Relaxed structures: Fm-3m ThSe(100) on Fm-3m Cu(100)

2 cells of ThSe(100) on 5 of Cu(100), with [010] along [01-3]; the film is strained by −4.8% and −4.8% in the plane and +2.0% along its normal. The learned potential PET-MAD placed the film on the substrate, for up to three pairs of terminations. DFT then relaxed up to 6 Å on each side of the interface, with the rest of the substrate held and the rest of the film rigid, and the same atoms of each slab alone.

The interface (35 Cu, 8 Se and 8 Th atoms), relaxed in r2SCAN+rVV10:
51
Lattice="2.5239 5.0479 0 -5.0479 2.5239 0 0 0 35.84" pbc="T T F"
Cu -2.524 2.523 6.533
Cu 0 2.523 6.533
Cu -2.524 5.047 6.533
Cu 0 5.047 6.533
Cu -2.524 7.57 6.533
Cu -1.263 1.261 8.251
Cu -3.787 3.784 8.251
Cu -1.263 3.784 8.251
Cu 1.261 3.784 8.251
Cu -1.263 6.308 8.251
Cu 0.001 0.001 10.028
Cu -2.523 2.525 10.028
Cu 0.001 2.525 10.028
Cu -2.523 5.049 10.028
Cu 0.001 5.049 10.028
Cu -1.262 1.262 11.782
Cu -3.786 3.786 11.782
Cu -1.262 3.786 11.782
Cu 1.262 3.786 11.782
Cu -1.262 6.31 11.782
Cu -2.513 2.525 13.567
Cu 0.001 2.514 13.567
Cu -2.524 5.049 13.573
Cu 2.514 5.047 13.567
Cu -0.001 5.059 13.567
Cu -3.801 3.766 15.337
Cu -1.241 3.771 15.338
Cu 1.241 3.804 15.338
Cu -1.245 6.332 15.339
Cu -1.262 1.262 15.401
Cu -2.524 5.05 16.957
Cu 0.02 2.495 17.148
Cu -2.492 2.545 17.151
Cu 2.495 5.026 17.153
Cu -0.022 5.08 17.157
Se -3.769 2.554 19.44
Se 0.013 3.812 19.44
Th -2.508 5.079 19.817
Th -1.248 1.287 19.928
Th -3.772 2.549 22.487
Th 0.015 3.817 22.487
Se -1.246 1.292 23.14
Se -2.511 5.074 23.151
Se -3.771 2.552 25.595
Se 0.015 3.814 25.595
Th -1.247 1.291 26.237
Th -2.509 5.077 26.237
Th -3.776 2.545 28.609
Th 0.01 3.807 28.609
Se -1.253 1.285 29.449
Se -2.515 5.071 29.449

The strained slab of Fm-3m ThSe(100) alone (8 Se and 8 Th atoms), relaxed in r2SCAN+rVV10:
16
Lattice="2.5239 5.0479 0 -5.0479 2.5239 0 0 0 24" pbc="T T F"
Se -3.751 2.604 6.901
Se 0.035 3.866 6.901
Th -1.227 1.342 7.737
Th -2.489 5.128 7.737
Th -3.752 2.603 10.201
Th 0.034 3.865 10.201
Se -1.228 1.342 10.822
Se -2.49 5.127 10.822
Se -3.752 2.604 13.266
Se 0.034 3.866 13.266
Th -1.228 1.343 13.908
Th -2.49 5.129 13.908
Th -3.757 2.597 16.28
Th 0.029 3.859 16.28
Se -1.234 1.336 17.12
Se -2.496 5.122 17.12
